Relaxed point defects in VWO4 (Pbcn)

Each is one defect in a periodic cell, named by the atoms that it adds and removes. Nearby atoms may have rearranged, and its site needn't be the most stable one. Unless it was free, the lattice is the bulk crystal's, which may come from another functional.

One O vacancy (O63V16W16, net moment 1.1 μB), relaxed in r2SCAN:
95
Lattice="0 0 -9.7328 9.0165 0 4.8664 0 -11.4876 0" pbc="T T T"
V 0.035 -10.646 -8.553
W 0.02 -7.782 -8.553
W 2.246 -2.032 -8.512
O 3.386 -6.485 -7.734
O 3.378 -0.75 -7.722
O 3.446 -9.256 -7.621
O 3.324 -3.496 -7.614
O 1.216 -7.998 -7.02
O 1.055 -2.235 -6.972
O 1.125 -10.732 -6.876
O 1.118 -4.996 -6.877
W 2.255 -9.458 -6.086
V 2.251 -6.47 -6.095
W 4.519 -3.71 -6.072
V 4.51 -0.737 -6.091
O 3.377 -10.737 -5.298
O 7.903 -10.71 -5.289
O 3.384 -4.997 -5.297
O 7.898 -5.004 -5.29
O 3.316 -7.98 -5.203
O 7.881 -8.005 -5.215
O 3.449 -2.235 -5.187
O 7.944 -2.241 -5.182
O 1.07 -9.251 -4.549
O 5.583 -9.245 -4.544
O 5.647 -6.501 -4.456
O 1.184 -3.502 -4.544
O 5.704 -3.52 -4.525
O 1.125 -6.494 -4.442
O 1.128 -0.745 -4.432
O 5.643 -0.747 -4.443
W 4.507 -7.77 -3.657
V 2.249 -5.01 -3.655
V 4.511 -10.751 -3.647
W 0.004 -7.783 -3.642
V 6.771 -5.036 -3.643
W 2.251 -2.038 -3.648
W 6.774 -2.01 -3.645
O 3.382 -6.487 -2.865
O 3.373 -0.744 -2.861
O 7.931 -9.256 -2.753
O 3.425 -9.247 -2.784
O 7.858 -6.546 -2.83
O 3.313 -3.503 -2.757
O 7.822 -3.511 -2.767
O 7.879 -0.754 -2.848
O 1.191 -7.994 -2.1
O 5.667 -7.985 -2.102
O 1.059 -2.231 -2.102
O 5.579 -2.24 -2.111
O 1.11 -10.734 -1.968
O 5.624 -10.739 -1.994
O 1.124 -4.995 -2.006
O 5.63 -5.001 -2.005
W 2.277 -9.486 -1.25
W 6.762 -9.447 -1.224
V 2.258 -6.463 -1.225
V 6.752 -6.486 -1.22
W 0.001 -3.706 -1.219
W 4.51 -3.701 -1.217
W 9.008 -3.708 -1.222
V 4.506 -0.743 -1.221
V 9.014 -0.724 -1.211
O 3.356 -10.728 -0.386
O 7.878 -10.74 -0.43
O 3.385 -4.996 -0.431
O 7.886 -5.004 -0.437
O 3.264 -8.022 -0.309
O 7.822 -7.986 -0.32
O 3.437 -2.234 -0.323
O 7.943 -2.241 -0.322
O 5.558 -9.254 0.329
O 1.187 -3.5 0.325
O 5.695 -3.506 0.329
O 1.152 -6.503 0.413
O 5.619 -6.494 0.422
O 5.637 -0.755 0.433
O 1.128 -0.714 0.456
V 4.513 -10.765 1.238
V 9.002 -10.754 1.203
W 4.502 -7.788 1.215
V 2.262 -5.001 1.22
V 6.757 -5.021 1.206
W 6.766 -2.034 1.219
O 7.894 -6.488 2
O 7.88 -0.752 2.014
O 7.945 -9.256 2.094
O 7.824 -3.512 2.105
O 5.698 -7.978 2.751
O 5.583 -2.243 2.765
O 5.644 -10.748 2.866
O 5.637 -4.999 2.863
W 6.755 -9.444 3.644
V 6.776 -6.475 3.649
V 9.007 -0.73 3.68
